Relaxed crystal structures

CsZnP (P63/mmc), relaxed in r2SCAN:
{"group": "P6_3/mmc", "cell": {"a": 4.096, "c": 11.692}, "sites": [["Cs", "2a", 0, 0, 0], ["Zn", "2c", "1/3", "2/3", 0.25], ["P", "2d", "1/3", "2/3", 0.75]]}

ZnSiAsP (I212121), relaxed in r2SCAN:
{"group": "I2_12_12_1", "cell": {"a": 5.471, "b": 5.509, "c": 10.694}, "sites": [["Zn", "4c", 0, 0.25, 0.1175], ["Si", "4c", 0, 0.25, 0.6213], ["As", "4a", 0.26, 0, 0.25], ["P", "4b", 0.25, 0.5197, 0]]}

ZnSiAsP (Cc), relaxed in r2SCAN:
{"group": "Cc", "cell": {"a": 7.77, "b": 7.766, "c": 6.575, "beta": 125.73}, "sites": [["Zn", "4a", 0.131, 0.8662, 0], ["Si", "4a", 0.6173, 0.8803, 0.0001], ["As", "4a", 0.9907, 0.8694, 0.2502], ["P", "4a", 0.0052, 0.3843, 0.2497]]}

Zn2Si2AsP3 (C2), relaxed in r2SCAN:
{"group": "C2", "cell": {"a": 11.868, "b": 5.424, "c": 5.442, "beta": 116.99}, "sites": [["Zn", "4c", 0.1287, 0, 0.8703], ["Si", "4c", 0.1268, 0.5136, 0.3822], ["As", "2a", 0, 0.2696, 0], ["P", "2b", 0, 0.7427, 0.5], ["P", "4c", 0.2499, 0.7595, 0.268]]}

CsZnP (P4/nmm), relaxed in r2SCAN:
{"group": "P4/nmm", "origin": 2, "cell": {"a": 4.241, "c": 8.978}, "sites": [["Zn", "2a", 0.75, 0.25, 0], ["P", "2c", 0.25, 0.25, 0.1504], ["Cs", "2c", 0.25, 0.25, 0.6617]]}
